Relaxed point defects in Hf2N4C (P-3m1)

Each is one defect in a periodic cell, named by the atoms that it adds and removes. Nearby atoms may have rearranged, and its site needn't be the most stable one. Unless it was free, the lattice is the bulk crystal's, which may come from another functional.

One interstitial N atom (C9Hf18N37, charge +2, atomic moments summing to 0.8 μB), loosely relaxed in r2SCAN+rVV10:
64
Lattice="5.2558 -3.0345 -8.029 0 6.0689 -8.029 5.2558 3.0345 8.029" pbc="T T T"
N 5.161 3.011 -13.311
C 5.292 2.978 -12.093
N 5.445 2.955 -10.872
Hf 7.158 3.934 -9.658
Hf 3.394 4.088 -9.352
Hf 5.31 1.084 -9.333
N 5.209 -0.946 -8.891
N 7.169 1.985 -8.883
N 3.522 2.07 -8.894
N 5.357 4.943 -8.853
N 8.699 5.03 -8.895
N 1.676 5.111 -8.888
N 5.728 3.856 -8.033
N 5.285 1.052 -7.173
N 6.85 4.076 -7.211
N 3.383 4.165 -7.181
Hf 5.207 -0.977 -6.717
Hf 7.09 1.945 -6.707
Hf 3.534 2.102 -6.728
Hf 1.626 5.103 -6.713
Hf 8.709 5.073 -6.732
Hf 5.075 5.134 -6.41
N 7.039 0.073 -5.269
N 8.551 3.11 -5.291
N 3.543 -0.057 -5.205
N 1.669 3.062 -5.246
N 5.095 3.15 -5.197
N 6.955 6.022 -5.216
N 3.443 6.141 -5.236
C 8.614 3.072 -4.056
C 3.608 -0.099 -3.98
C 7.013 0.019 -4.044
C 1.734 3.018 -4.016
C 5.183 3.035 -3.974
C 3.521 6.107 -4.016
C 7.012 6.087 -3.987
N 6.993 -0.058 -2.815
N 5.272 2.941 -2.755
N 1.804 2.982 -2.787
N 8.679 3.034 -2.831
N 3.596 6.068 -2.797
N 7.045 6.145 -2.762
N 3.674 -0.139 -2.746
Hf 5.289 0.982 -1.303
Hf 8.747 1.021 -1.348
Hf 1.7 1.068 -1.321
Hf 3.602 3.968 -1.316
Hf 7.057 4.03 -1.319
Hf 5.236 7.077 -1.311
N 5.322 5.045 -0.856
N 3.529 1.953 -0.834
N 6.995 2.006 -0.826
N 8.741 0.998 0.824
N 5.176 7.068 0.832
N 5.253 0.951 0.863
N 1.7 1.066 0.85
N 3.581 4.008 0.856
N 7.08 4.044 0.855
Hf 3.499 2.005 1.309
Hf 7.01 2.019 1.344
Hf 5.319 5.04 1.316
N 5.323 2.997 2.785
C 5.255 3.04 4.014
N 5.185 3.08 5.243

One interstitial N atom (C9Hf18N37, charge -2, atomic moments summing to 0.7 μB), loosely relaxed in r2SCAN+rVV10:
64
Lattice="5.2558 -3.0345 -8.029 0 6.0689 -8.029 5.2558 3.0345 8.029" pbc="T T T"
N 4.911 3.275 -13.133
C 5.68 3.03 -12.034
N 5.292 3.162 -10.775
Hf 5.266 1.035 -9.353
Hf 7.008 4.032 -9.357
Hf 3.575 4.052 -9.409
N 1.787 5.053 -8.96
N 5.256 -1.002 -8.882
N 3.518 2.028 -8.896
N 5.266 5.11 -8.854
N 8.775 5.077 -8.855
N 7.004 2.02 -8.824
N 5.253 1.008 -7.173
N 3.542 4.028 -7.189
N 7.008 4.068 -7.127
Hf 5.234 -1.02 -6.686
Hf 3.501 2.02 -6.73
Hf 7.013 2.034 -6.702
Hf 8.775 5.098 -6.681
Hf 1.87 5.076 -6.646
Hf 5.231 5.13 -6.637
N 3.446 0.043 -5.281
N 3.742 6.153 -5.256
N 7.019 6.151 -5.27
N 7.004 -0.002 -5.234
N 1.793 2.801 -5.223
N 5.246 2.996 -5.225
N 8.776 3.03 -5.239
N 1.664 5.656 -4.476
C 3.508 0.047 -4.052
C 2.99 6.032 -4.12
C 7.016 0.026 -4.005
C 1.776 2.915 -4.004
C 5.238 3.049 -4
C 8.788 3.049 -4.012
C 7.016 6.085 -4.045
N 3.565 0.06 -2.827
N 7.024 0.062 -2.778
N 1.758 3.022 -2.777
N 5.239 3.093 -2.771
N 8.794 3.063 -2.784
N 7.02 6.016 -2.819
N 3.361 6.17 -2.846
Hf 5.235 7.119 -1.375
Hf 1.754 1.019 -1.296
Hf 5.256 1.042 -1.319
Hf 8.758 1.03 -1.322
Hf 3.489 4.088 -1.326
Hf 6.996 4.097 -1.343
N 7.017 2.072 -0.892
N 5.23 5.12 -0.855
N 3.496 2.042 -0.84
N 8.735 1.048 0.806
N 5.285 1.07 0.805
N 6.991 4.079 0.783
N 1.732 1.017 0.861
N 3.514 4.053 0.867
N 5.306 7.146 0.92
Hf 7.009 2.065 1.286
Hf 5.26 5.094 1.31
Hf 3.519 1.983 1.367
N 5.296 3.077 2.766
C 5.264 3.063 3.993
N 5.234 3.063 5.222

One interstitial Hf atom (C9Hf19N36, charge +4), loosely relaxed in r2SCAN+rVV10:
64
Lattice="5.2558 -3.0345 -8.029 0 6.0689 -8.029 5.2558 3.0345 8.029" pbc="T T T"
N 4.581 3.422 -12.906
C 4.982 3.186 -11.779
N 5.358 2.963 -10.626
N 1.582 5.157 -9.424
Hf 5.295 0.978 -9.298
Hf 7.055 4.03 -9.299
Hf 3.461 4.062 -9.326
N 5.51 -1.269 -8.874
N 3.522 2.048 -8.881
N 5.234 5.018 -8.895
N 9.103 4.978 -8.892
N 7.021 2.014 -8.793
Hf 0.372 5.844 -7.971
N 5.259 0.951 -7.18
N 3.325 4.141 -7.184
N 7.062 4.077 -7.191
Hf 3.5 2.006 -6.769
Hf 5.26 5.061 -6.78
Hf 7.021 2.015 -6.662
Hf 5.199 -0.94 -6.402
Hf 8.654 5.058 -6.385
Hf 2.034 4.887 -5.847
N 3.414 0.013 -5.373
N 6.942 6.133 -5.364
N 5.206 3.058 -5.266
N 6.938 0.122 -5.165
N 1.976 2.687 -5.157
N 8.607 3.033 -5.154
N 3.919 6.021 -5.152
C 3.565 0.046 -4.155
C 7.001 5.991 -4.148
C 1.832 2.962 -3.977
C 5.18 3.077 -4.032
C 3.605 6.025 -3.975
C 7.03 0.014 -3.945
C 8.755 3.011 -3.935
N 3.702 0.098 -2.939
N 7.035 5.85 -2.931
N 5.148 3.1 -2.794
N 1.697 3.246 -2.788
N 3.293 6.02 -2.785
N 7.104 -0.091 -2.719
N 8.889 3.005 -2.709
Hf 1.847 1.145 -2.033
Hf 5.197 6.926 -2.029
Hf 8.728 1.035 -1.478
Hf 5.223 1 -1.355
Hf 7.001 4.073 -1.355
Hf 3.489 4.052 -1.245
N 3.316 1.932 -0.866
N 7.006 2.018 -0.924
N 5.245 5.264 -0.871
N 8.87 0.932 0.746
N 5.221 1.016 0.75
N 6.979 4.067 0.747
N 3.541 4.018 0.851
Hf 7.009 2.014 1.197
Hf 3.461 1.954 1.257
Hf 5.285 5.116 1.259
N 1.652 0.723 1.442
N 5.446 7.3 1.442
N 5.317 2.991 2.526
C 5.123 3.126 3.728
N 4.957 3.252 4.935

One interstitial C atom (C10Hf18N36, charge +4), loosely relaxed in r2SCAN+rVV10:
64
Lattice="5.2558 -3.0345 -8.029 0 6.0689 -8.029 5.2558 3.0345 8.029" pbc="T T T"
N 5.174 3.074 -13.159
C 5.149 3.092 -11.929
N 5.176 3.079 -10.702
Hf 3.497 4.05 -9.355
Hf 5.218 1.034 -9.315
Hf 6.973 4.069 -9.311
N 1.645 5.116 -9.102
N 5.296 -1.022 -8.862
N 6.993 2.029 -8.864
N 8.794 5.026 -8.866
N 3.47 2.066 -8.834
N 5.2 5.059 -8.832
C 1.151 5.406 -7.888
N 5.232 1.001 -7.165
N 7.01 4.067 -7.162
N 3.346 4.132 -7.065
Hf 5.201 -1.042 -6.683
Hf 3.48 2.003 -6.705
Hf 6.984 2.032 -6.718
Hf 5.259 5.076 -6.705
Hf 8.761 5.118 -6.685
Hf 1.976 4.911 -5.831
N 6.978 -0.295 -5.32
N 3.485 -0.018 -5.297
N 9.002 3.193 -5.315
N 7.012 6.083 -5.297
N 1.63 2.876 -5.201
N 5.197 3.066 -5.221
N 3.558 6.258 -5.204
C 6.982 -0.192 -4.082
C 3.502 0.012 -4.068
C 8.914 3.143 -4.076
C 6.996 6.062 -4.068
C 1.671 2.937 -3.967
C 5.182 3.079 -3.988
C 3.536 6.183 -3.971
N 6.985 -0.091 -2.857
N 8.826 3.093 -2.851
N 3.507 0.049 -2.835
N 1.742 3.055 -2.762
N 5.157 3.099 -2.752
N 6.967 6.049 -2.834
N 3.483 6.055 -2.765
Hf 1.727 1.119 -1.566
Hf 5.156 7.044 -1.579
Hf 5.21 1.027 -1.353
Hf 8.759 1.012 -1.374
Hf 6.968 4.075 -1.35
Hf 3.489 4.057 -1.268
N 6.998 2.023 -0.922
N 3.385 2.004 -0.805
N 5.211 5.169 -0.801
N 1.563 0.491 0.766
N 5.225 1.03 0.805
N 8.736 1.023 0.798
N 6.97 4.052 0.807
N 5.614 7.501 0.765
N 3.503 4.042 0.87
Hf 3.494 2.003 1.287
Hf 6.982 2.03 1.28
Hf 5.26 5.062 1.292
N 5.224 3.053 2.677
C 5.192 3.077 3.903
N 5.174 3.094 5.135

One interstitial C atom (C10Hf18N36, charge +3, atomic moments summing to 0.7 μB), loosely relaxed in r2SCAN+rVV10:
64
Lattice="5.2558 -3.0345 -8.029 0 6.0689 -8.029 5.2558 3.0345 8.029" pbc="T T T"
N 5.143 3.094 -13.176
C 5.148 3.092 -11.949
N 5.194 3.067 -10.72
Hf 3.519 4.04 -9.354
Hf 5.223 1.031 -9.324
Hf 6.977 4.06 -9.323
N 1.688 5.093 -9.072
N 5.264 -1.015 -8.872
N 6.997 2.025 -8.859
N 8.767 5.052 -8.879
N 3.476 2.051 -8.845
N 5.221 5.063 -8.844
C 1.162 5.395 -7.848
N 5.243 1 -7.168
N 7.014 4.063 -7.169
N 3.399 4.104 -7.094
Hf 5.191 -1.041 -6.698
Hf 3.488 1.999 -6.709
Hf 6.993 2.03 -6.723
Hf 5.265 5.073 -6.706
Hf 8.756 5.118 -6.699
Hf 1.979 4.917 -5.914
N 6.976 -0.29 -5.318
N 3.475 -0.004 -5.294
N 8.995 3.193 -5.312
N 6.991 6.089 -5.295
N 1.678 2.852 -5.192
N 5.24 3.047 -5.219
N 3.608 6.24 -5.193
C 6.976 -0.182 -4.081
C 3.493 0.018 -4.064
C 8.902 3.145 -4.075
C 6.983 6.066 -4.065
C 1.7 2.951 -3.961
C 5.196 3.07 -3.988
C 3.541 6.151 -3.963
N 6.976 -0.072 -2.858
N 8.805 3.094 -2.851
N 3.502 0.045 -2.832
N 5.148 3.097 -2.754
N 6.966 6.049 -2.833
N 1.734 3.038 -2.746
N 3.494 6.062 -2.747
Hf 1.705 1.097 -1.531
Hf 5.163 7.072 -1.533
Hf 5.2 1.028 -1.352
Hf 8.74 1.026 -1.374
Hf 6.968 4.08 -1.35
Hf 3.488 4.056 -1.268
N 6.976 2.033 -0.919
N 3.384 2.003 -0.809
N 5.216 5.166 -0.807
N 1.547 0.56 0.759
N 5.216 1.034 0.803
N 8.712 1.032 0.799
N 6.964 4.063 0.802
N 5.544 7.477 0.763
N 3.516 4.035 0.882
Hf 3.463 1.982 1.288
Hf 6.964 2.045 1.279
Hf 5.265 5.1 1.293
N 5.243 3.045 2.693
C 5.204 3.069 3.917
N 5.176 3.089 5.152

N in place of one Hf atom (C9Hf17N37, charge +1), loosely relaxed in r2SCAN+rVV10:
63
Lattice="5.2558 -3.0345 -8.029 0 6.0689 -8.029 5.2558 3.0345 8.029" pbc="T T T"
N 5.257 2.707 -13.212
C 5.248 2.9 -12.015
N 5.239 3.041 -10.776
Hf 5.267 1.084 -9.524
Hf 6.981 4.023 -9.329
Hf 3.523 4.078 -9.286
N 8.778 4.966 -8.917
N 5.246 -1.002 -8.842
N 3.639 2.016 -8.761
N 6.961 1.979 -8.821
N 5.247 5.063 -8.803
N 1.804 5.206 -8.771
N 5.773 -0.7 -7.596
N 5.506 0.509 -7.183
N 3.458 4.04 -7.078
N 7.004 4.011 -7.134
Hf 3.51 1.959 -6.665
Hf 1.69 5.129 -6.686
Hf 5.269 5.071 -6.709
Hf 8.775 5.062 -6.705
Hf 7.102 1.984 -6.619
N 5.26 2.684 -5.3
N 1.737 3.012 -5.289
N 8.809 3.014 -5.267
N 3.207 6.278 -5.299
N 3.213 0.162 -5.186
N 6.906 6.019 -5.152
N 7.481 0.286 -5.054
C 5.187 2.828 -4.073
C 1.71 3.011 -4.067
C 3.273 6.119 -4.074
C 3.374 0.073 -3.987
C 8.815 3.067 -4.041
C 7.204 0.117 -3.883
C 7.024 6.09 -3.936
N 5.108 2.98 -2.859
N 3.343 5.955 -2.861
N 1.684 3.01 -2.833
N 8.823 3.13 -2.81
N 3.496 0.007 -2.748
N 6.96 -0.034 -2.674
N 7.137 6.157 -2.702
Hf 1.807 1.02 -1.489
Hf 3.506 4.065 -1.362
Hf 5.218 1.02 -1.311
Hf 7.059 4.09 -1.32
Hf 5.321 7.123 -1.316
Hf 8.658 0.954 -1.222
N 6.947 2.086 -0.889
N 5.276 5.079 -0.94
N 3.447 2.026 -0.806
N 8.603 0.923 0.809
N 1.441 1.488 0.833
N 3.566 4.094 0.776
N 7.022 4.097 0.788
N 5.308 7.08 0.791
N 5.217 1.04 0.888
Hf 7.018 2.039 1.329
Hf 5.289 5.082 1.279
Hf 3.511 2.139 1.396
N 5.252 3.091 2.767
C 5.291 3.087 3.994
N 5.341 3.081 5.227

N in place of one Hf atom (C9Hf17N37, charge -1), loosely relaxed in r2SCAN+rVV10:
63
Lattice="5.2558 -3.0345 -8.029 0 6.0689 -8.029 5.2558 3.0345 8.029" pbc="T T T"
N 5.263 2.634 -13.199
C 5.257 2.896 -12.019
N 5.254 3.105 -10.789
Hf 5.258 1.13 -9.545
Hf 3.527 4.07 -9.333
Hf 6.985 4.065 -9.338
N 6.961 2.024 -8.852
N 1.753 5.021 -8.895
N 8.767 5.002 -8.895
N 3.563 2.023 -8.835
N 5.26 5.091 -8.824
N 5.245 -0.902 -8.731
N 5.236 -0.516 -7.39
N 5.259 0.78 -7.321
N 3.506 4.032 -7.145
N 7 4.024 -7.147
Hf 3.473 2.01 -6.673
Hf 7.034 2.005 -6.688
Hf 1.737 5.076 -6.707
Hf 5.255 5.1 -6.715
Hf 8.777 5.054 -6.71
N 5.243 2.801 -5.304
N 1.778 2.987 -5.266
N 8.743 3.002 -5.272
N 3.188 0.202 -5.154
N 6.925 6.045 -5.216
N 3.562 6.06 -5.228
N 7.333 0.231 -5.147
C 5.252 2.905 -4.075
C 3.368 0.084 -3.957
C 7.152 0.093 -3.953
C 1.726 3.033 -4.042
C 8.789 3.051 -4.048
C 3.506 6.05 -4.003
C 7.002 6.046 -3.993
N 5.257 3.018 -2.855
N 1.673 3.096 -2.813
N 8.839 3.115 -2.819
N 3.456 6.038 -2.773
N 7.08 6.047 -2.764
N 3.529 -0.02 -2.729
N 6.998 -0.031 -2.725
Hf 5.253 1.039 -1.328
Hf 3.484 4.072 -1.344
Hf 7.036 4.072 -1.34
Hf 5.262 7.06 -1.319
Hf 1.779 0.991 -1.223
Hf 8.721 0.974 -1.223
N 3.514 2.072 -0.889
N 7 2.071 -0.892
N 5.261 5.032 -0.906
N 8.605 0.922 0.824
N 1.879 0.952 0.827
N 3.503 4.09 0.787
N 7.009 4.086 0.789
N 5.263 7.04 0.795
N 5.252 1.064 0.855
Hf 3.48 2.047 1.336
Hf 7.029 2.044 1.337
Hf 5.26 5.048 1.286
N 5.254 3.144 2.841
C 5.255 3.183 4.068
N 5.257 3.212 5.305

N in place of one Hf atom (C9Hf17N37, charge -3), relaxed in r2SCAN+rVV10:
63
Lattice="5.2558 -3.0345 -8.029 0 6.0689 -8.029 5.2558 3.0345 8.029" pbc="T T T"
N 5.239 2.589 -13.17
C 5.232 2.884 -11.996
N 5.23 3.136 -10.778
Hf 5.309 1.094 -9.469
Hf 3.515 3.993 -9.333
Hf 6.981 4.178 -9.332
N 3.496 1.949 -8.928
N 7.008 2.204 -8.869
N 1.741 4.904 -8.891
N 8.761 5.118 -8.859
N 5.318 -0.948 -8.836
N 5.198 5.108 -8.816
N 6.074 -0.096 -7.93
N 5.298 0.846 -7.204
N 3.538 3.906 -7.172
N 6.986 4.122 -7.113
Hf 3.562 1.849 -6.775
Hf 7.016 2.061 -6.723
Hf 1.754 4.896 -6.698
Hf 5.199 5.095 -6.712
Hf 8.771 5.127 -6.688
N 5.275 2.811 -5.288
N 1.653 2.962 -5.271
N 8.712 3.014 -5.256
N 7.362 0.149 -5.158
N 6.912 6.142 -5.228
N 3.109 0.208 -5.118
N 3.602 5.727 -5.14
C 5.277 2.89 -4.063
C 1.707 3.145 -4.062
C 7.106 0.055 -3.973
C 8.757 3.002 -4.03
C 6.974 6.069 -4.008
C 3.295 0.091 -3.925
C 3.536 5.972 -3.95
N 1.762 3.342 -2.852
N 6.869 -0.023 -2.759
N 5.276 2.981 -2.839
N 8.808 3.011 -2.802
N 7.036 5.993 -2.785
N 3.462 -0.02 -2.699
N 3.467 6.202 -2.74
Hf 6.979 4.041 -1.355
Hf 5.217 1.042 -1.313
Hf 3.414 4.113 -1.321
Hf 5.203 7.066 -1.316
Hf 1.792 0.901 -1.142
Hf 8.77 1.084 -1.132
N 6.964 2.033 -0.854
N 3.474 2.078 -0.899
N 5.225 5.037 -0.928
N 3.499 4.12 0.783
N 6.978 4.061 0.773
N 5.19 7.027 0.793
N 1.984 0.731 0.892
N 8.656 1.029 0.907
N 5.178 1.08 0.898
Hf 3.39 2.086 1.281
Hf 5.246 5.043 1.29
Hf 6.987 2.041 1.36
N 5.225 3.168 2.843
C 5.266 3.155 4.071
N 5.306 3.124 5.305

N in place of one Hf atom (C9Hf17N37, charge -2, atomic moments summing to 0.7 μB), relaxed in r2SCAN+rVV10:
63
Lattice="5.2558 -3.0345 -8.029 0 6.0689 -8.029 5.2558 3.0345 8.029" pbc="T T T"
N 5.282 2.602 -13.194
C 5.245 2.865 -12.015
N 5.208 3.079 -10.787
Hf 5.239 1.126 -9.49
Hf 3.517 4.027 -9.349
Hf 6.981 4.118 -9.33
N 3.484 1.998 -8.903
N 6.941 2.088 -8.857
N 1.722 4.909 -8.929
N 8.747 5.104 -8.882
N 5.23 5.095 -8.82
N 5.414 -0.857 -8.719
N 5.905 -0.182 -7.556
N 5.166 0.879 -7.203
N 3.521 3.972 -7.18
N 6.992 4.052 -7.137
Hf 3.456 1.939 -6.719
Hf 6.989 1.986 -6.708
Hf 1.734 4.948 -6.725
Hf 5.224 5.091 -6.718
Hf 8.759 5.1 -6.702
N 5.244 2.859 -5.277
N 1.722 2.965 -5.301
N 6.94 6.102 -5.261
N 7.35 0.182 -5.156
N 8.725 2.999 -5.235
N 3.597 5.891 -5.176
N 3.125 0.214 -5.129
C 5.275 2.93 -4.051
C 1.721 3.12 -4.082
C 7.097 0.05 -3.97
C 8.812 3.001 -4.014
C 3.518 6.016 -3.965
C 6.98 6.035 -4.036
C 3.323 0.077 -3.94
N 1.718 3.284 -2.868
N 6.864 -0.067 -2.762
N 5.302 3.009 -2.826
N 8.901 3.025 -2.783
N 7.02 5.969 -2.813
N 3.499 -0.048 -2.716
N 3.442 6.136 -2.738
Hf 6.98 4.045 -1.356
Hf 5.249 1.033 -1.318
Hf 3.434 4.091 -1.339
Hf 5.196 7.049 -1.32
Hf 1.819 0.895 -1.227
Hf 8.816 1.08 -1.124
N 7.013 2.025 -0.877
N 3.485 2.076 -0.922
N 5.226 5.028 -0.915
N 1.969 0.768 0.805
N 6.959 4.05 0.77
N 3.497 4.1 0.774
N 5.19 7.025 0.786
N 8.703 1.011 0.896
N 5.211 1.081 0.871
Hf 7.023 2.028 1.346
Hf 3.404 2.059 1.285
Hf 5.229 5.037 1.291
N 5.236 3.166 2.867
C 5.264 3.214 4.092
N 5.297 3.246 5.33

N in place of one C atom (C8Hf18N37, charge +1), loosely relaxed in r2SCAN+rVV10:
63
Lattice="5.2558 -3.0345 -8.029 0 6.0689 -8.029 5.2558 3.0345 8.029" pbc="T T T"
N 5.253 3.031 -13.222
N 5.257 3.034 -12.045
N 5.26 3.038 -10.867
Hf 5.256 0.982 -9.328
Hf 3.476 4.066 -9.329
Hf 7.036 4.066 -9.327
N 5.258 -1.025 -8.862
N 3.517 2.029 -8.907
N 6.999 2.03 -8.908
N 5.259 5.046 -8.907
N 1.742 5.063 -8.861
N 8.774 5.064 -8.863
N 5.253 1.026 -7.196
N 3.513 4.04 -7.197
N 6.993 4.04 -7.194
Hf 5.255 -0.981 -6.73
Hf 3.506 2.022 -6.705
Hf 7.007 2.02 -6.705
Hf 1.783 5.036 -6.731
Hf 8.731 5.037 -6.73
Hf 5.256 5.052 -6.705
N 3.514 0.008 -5.246
N 6.982 0.012 -5.247
N 1.762 3.047 -5.246
N 5.246 3.036 -5.249
N 8.735 3.047 -5.246
N 3.496 6.049 -5.247
N 7.004 6.051 -5.245
C 3.501 0.002 -4.015
C 7.01 0.003 -4.017
C 1.754 3.032 -4.015
C 5.254 3.035 -4.017
C 8.759 3.03 -4.016
C 3.506 6.068 -4.016
C 7.005 6.07 -4.015
N 3.492 -0.012 -2.784
N 7.035 -0.013 -2.786
N 1.741 3.024 -2.785
N 5.262 3.033 -2.786
N 8.787 3.021 -2.785
N 3.508 6.088 -2.785
N 7.014 6.089 -2.784
Hf 1.749 1.012 -1.319
Hf 5.256 1.016 -1.327
Hf 8.761 1.014 -1.322
Hf 3.504 4.049 -1.325
Hf 7.006 4.049 -1.326
Hf 5.255 7.087 -1.321
N 3.496 2.018 -0.844
N 7.018 2.019 -0.843
N 5.258 5.067 -0.845
N 5.255 1.001 0.84
N 3.494 4.05 0.841
N 7.016 4.051 0.841
N 1.738 1.004 0.883
N 8.77 1.003 0.88
N 5.254 7.094 0.881
Hf 3.508 2.02 1.322
Hf 7.006 2.02 1.324
Hf 5.257 5.051 1.321
N 5.25 3.036 2.785
C 5.258 3.035 4.016
N 5.267 3.033 5.248

Hf in place of one N atom (C9Hf19N35, charge +1), loosely relaxed in r2SCAN+rVV10:
63
Lattice="5.2558 -3.0345 -8.029 0 6.0689 -8.029 5.2558 3.0345 8.029" pbc="T T T"
C 5.464 3.534 -12.687
Hf 5.585 1.304 -12.505
N 5.74 3.186 -11.475
Hf 6.982 4.025 -9.45
Hf 3.426 4.05 -9.379
Hf 5.134 0.853 -9.318
N 3.494 2.036 -8.983
N 6.89 1.982 -8.972
N 5.211 5.002 -8.97
N 1.692 5.094 -8.894
N 5.227 -1.132 -8.845
N 8.777 4.964 -8.832
N 5.18 0.924 -7.187
N 3.475 3.999 -7.247
N 6.944 3.992 -7.225
Hf 6.887 1.992 -6.769
Hf 1.837 5.141 -6.838
Hf 3.487 1.977 -6.75
Hf 5.223 5.005 -6.734
Hf 8.655 5.002 -6.673
Hf 5.208 -1.056 -6.542
N 5.199 3 -5.259
N 6.868 6.029 -5.287
N 3.444 0.025 -5.223
N 7.066 0.175 -5.231
N 1.895 2.797 -5.175
N 3.45 5.898 -5.242
N 8.845 3.653 -4.858
C 6.938 6.096 -4.062
C 3.441 0.048 -3.996
C 7.064 0.071 -4.005
C 5.228 3.027 -4.028
C 3.516 5.975 -4.024
C 1.952 2.766 -3.937
C 9.081 3.415 -3.599
N 7.067 -0.04 -2.781
N 3.432 0.082 -2.764
N 5.238 3.057 -2.796
N 3.577 6.05 -2.794
N 7.003 6.171 -2.838
N 1.792 2.995 -2.738
N 8.543 2.823 -2.579
Hf 7.015 3.948 -1.363
Hf 5.228 7.104 -1.439
Hf 5.195 0.991 -1.314
Hf 8.702 0.968 -1.305
Hf 1.746 1.059 -1.276
Hf 3.488 4.123 -1.299
N 6.932 1.923 -0.774
N 3.494 2.11 -0.813
N 5.294 5.126 -0.849
N 7.035 3.977 0.786
N 5.149 0.956 0.853
N 8.739 0.954 0.946
N 1.759 1.087 0.907
N 3.483 4.192 0.863
Hf 5.326 5.013 1.226
N 5.32 7.112 1.212
Hf 6.957 1.954 1.332
Hf 3.495 2.119 1.325
N 5.226 3.062 2.726
C 5.209 3.01 3.959
N 5.197 2.956 5.183

Hf in place of one N atom (C9Hf19N35, charge +3), loosely relaxed in r2SCAN+rVV10:
63
Lattice="5.2558 -3.0345 -8.029 0 6.0689 -8.029 5.2558 3.0345 8.029" pbc="T T T"
C 4.634 2.785 -12.454
Hf 5.197 0.589 -12.337
N 5.153 2.534 -11.341
Hf 3.466 4.099 -9.361
Hf 5.307 1.158 -9.271
Hf 7.191 4.156 -9.28
N 5.315 4.98 -8.967
N 5.243 -0.884 -8.896
N 3.511 2.079 -8.946
N 7.073 2.14 -8.928
N 1.665 5.057 -8.852
N 9.004 5.091 -8.741
N 5.295 1.139 -7.172
N 3.52 4.065 -7.217
N 7.138 4.115 -7.129
Hf 1.832 5.124 -6.794
Hf 5.248 -0.849 -6.682
Hf 3.514 2.053 -6.721
Hf 7.06 2.069 -6.715
Hf 5.299 5.038 -6.736
Hf 8.772 5.254 -6.56
N 3.425 6.054 -5.31
N 6.949 6.132 -5.297
N 6.986 0.011 -5.231
N 3.555 0.106 -5.249
N 5.275 3.14 -5.238
N 8.647 2.549 -5.095
N 1.924 2.696 -5.11
C 6.995 6.14 -4.07
C 3.474 6.151 -4.09
C 3.517 0.033 -4.022
C 7.084 -0.017 -4.003
C 5.253 3.159 -4.01
C 8.403 2.701 -3.889
C 2.031 2.809 -3.886
N 3.544 6.246 -2.864
N 3.472 -0.022 -2.789
N 7.187 -0.024 -2.773
N 5.233 3.171 -2.774
N 7.037 6.143 -2.843
N 8.621 3.044 -2.725
N 1.77 3.101 -2.711
Hf 5.27 7.161 -1.659
Hf 5.237 0.997 -1.341
Hf 1.702 1.055 -1.288
Hf 8.782 1.059 -1.256
Hf 3.536 4.089 -1.332
Hf 6.993 4.096 -1.337
N 3.474 2.019 -0.877
N 6.978 2.028 -0.865
N 5.26 5.263 -0.845
N 5.218 0.98 0.802
N 3.518 4.046 0.763
N 7.02 4.073 0.772
N 1.668 1.06 0.886
N 8.779 1.134 0.885
Hf 5.274 5.018 1.204
Hf 3.487 2.03 1.284
Hf 6.961 2.05 1.282
N 5.309 7.151 1.621
N 5.265 3.05 2.697
C 5.29 3.1 3.924
N 5.31 3.158 5.156

Hf in place of one N atom (C9Hf19N35, charge +5), loosely relaxed in r2SCAN+rVV10:
63
Lattice="5.2558 -3.0345 -8.029 0 6.0689 -8.029 5.2558 3.0345 8.029" pbc="T T T"
C 5.253 3.615 -12.558
Hf 5.247 0.694 -12.348
N 5.236 2.739 -11.752
Hf 3.421 4.089 -9.349
Hf 7.095 4.109 -9.341
Hf 5.267 0.951 -9.134
N 3.566 2.048 -8.986
N 6.962 2.068 -8.979
N 5.251 5.035 -9.044
N 5.258 -1.061 -8.774
N 1.586 4.983 -8.786
N 8.952 4.963 -8.765
N 3.528 4.042 -7.245
N 6.966 4.053 -7.245
N 5.261 1.018 -7.116
Hf 3.529 2.038 -6.696
Hf 6.982 2.05 -6.688
Hf 1.869 5.076 -6.736
Hf 5.248 5.077 -6.746
Hf 8.623 5.078 -6.72
Hf 5.261 -0.976 -6.582
N 3.524 6.002 -5.31
N 6.974 6.014 -5.3
N 3.449 0.075 -5.238
N 7.059 0.093 -5.229
N 5.244 3.067 -5.248
N 2.017 2.938 -5.104
N 8.443 3.042 -5.093
C 3.505 6.05 -4.088
C 7.012 6.056 -4.077
C 3.38 0.033 -4.005
C 7.152 0.024 -3.999
C 5.251 3.09 -4.018
C 2.049 2.862 -3.871
C 8.438 2.899 -3.864
N 3.492 6.102 -2.854
N 3.314 -0.004 -2.775
N 7.239 -0.044 -2.773
N 5.26 3.109 -2.78
N 7.054 6.094 -2.844
N 8.882 2.938 -2.716
N 1.628 2.983 -2.718
Hf 5.255 7.115 -1.737
Hf 5.249 1.046 -1.337
Hf 3.503 4.106 -1.334
Hf 7.016 4.089 -1.329
Hf 1.719 0.979 -1.247
Hf 8.799 0.965 -1.24
N 7.054 2.036 -0.859
N 3.461 2.06 -0.852
N 5.265 5.226 -0.866
N 5.249 1.04 0.811
N 3.491 4.124 0.792
N 7.031 4.095 0.781
N 1.742 1.001 0.955
N 8.776 0.994 0.955
Hf 5.274 5.024 1.149
Hf 3.499 2.068 1.306
Hf 7.015 2.053 1.304
N 5.252 7.165 1.764
N 5.248 3.218 2.728
C 5.258 3.142 3.955
N 5.265 3.072 5.188
